Relaxed surfaces of WTa8 (P-31m)

Miller indices refer to the conventional cell with roughly a = 8.0 Å, c = 2.8 Å. A slab's termination, or an adsorbate's site, needn't be the most stable one. Unless it was free, the lattice is the bulk crystal's, which may come from another functional.

A (22-41) slab (56 Ta and 7 W atoms), relaxed in r2SCAN+rVV10:
63
Lattice="9.8332 0 0 0.0252 9.8332 0 0 0 24.7944" pbc="T T F"
Ta 6.6 0.011 7.601
Ta 0.06 0.059 7.596
Ta 3.176 0.084 7.637
Ta 0.092 3.176 7.637
Ta 6.601 3.256 7.618
Ta 0.027 6.6 7.601
Ta 3.273 6.592 7.618
Ta 6.595 6.579 7.611
W 3.176 3.168 7.824
Ta 4.919 4.906 9.022
Ta 8.227 4.91 9.047
Ta 4.931 8.215 9.047
Ta 4.925 1.635 9.069
Ta 8.219 1.616 9.121
Ta 1.647 4.92 9.069
Ta 1.637 8.215 9.121
Ta 8.243 8.222 9.087
W 1.623 1.619 9.178
Ta 3.276 0.005 10.745
Ta 0.013 3.276 10.745
Ta 6.565 3.284 10.705
Ta 3.301 6.556 10.705
Ta 6.592 6.575 10.706
Ta 9.817 6.566 10.747
Ta 6.591 9.8 10.747
Ta 3.277 3.268 10.756
W 9.837 9.812 10.805
Ta 1.603 1.599 12.425
Ta 4.935 1.617 12.397
Ta 8.213 1.623 12.387
Ta 1.629 4.931 12.397
Ta 4.961 4.948 12.37
Ta 8.184 4.924 12.407
Ta 1.644 8.209 12.387
Ta 4.945 8.171 12.407
W 8.211 8.19 12.397
Ta 3.287 3.279 14.038
Ta 6.551 3.271 14.05
Ta 3.288 6.542 14.05
W 6.585 6.568 13.99
Ta 9.831 6.58 14.047
Ta 6.606 9.814 14.047
Ta 9.832 3.263 14.09
Ta 3.288 9.824 14.09
Ta 9.83 9.805 14.088
W 4.941 4.928 15.616
Ta 4.917 1.627 15.725
Ta 8.17 1.637 15.747
Ta 1.639 4.912 15.725
Ta 8.178 4.931 15.673
Ta 1.658 8.166 15.747
Ta 4.952 8.165 15.673
Ta 8.179 8.158 15.708
Ta 1.645 1.641 15.772
W 3.388 3.379 16.97
Ta 9.796 3.291 17.176
Ta 6.472 3.371 17.157
Ta 3.388 6.463 17.157
Ta 6.504 6.488 17.198
Ta 9.797 6.537 17.194
Ta 3.316 9.788 17.176
Ta 6.562 9.78 17.194
Ta 9.827 9.802 17.184
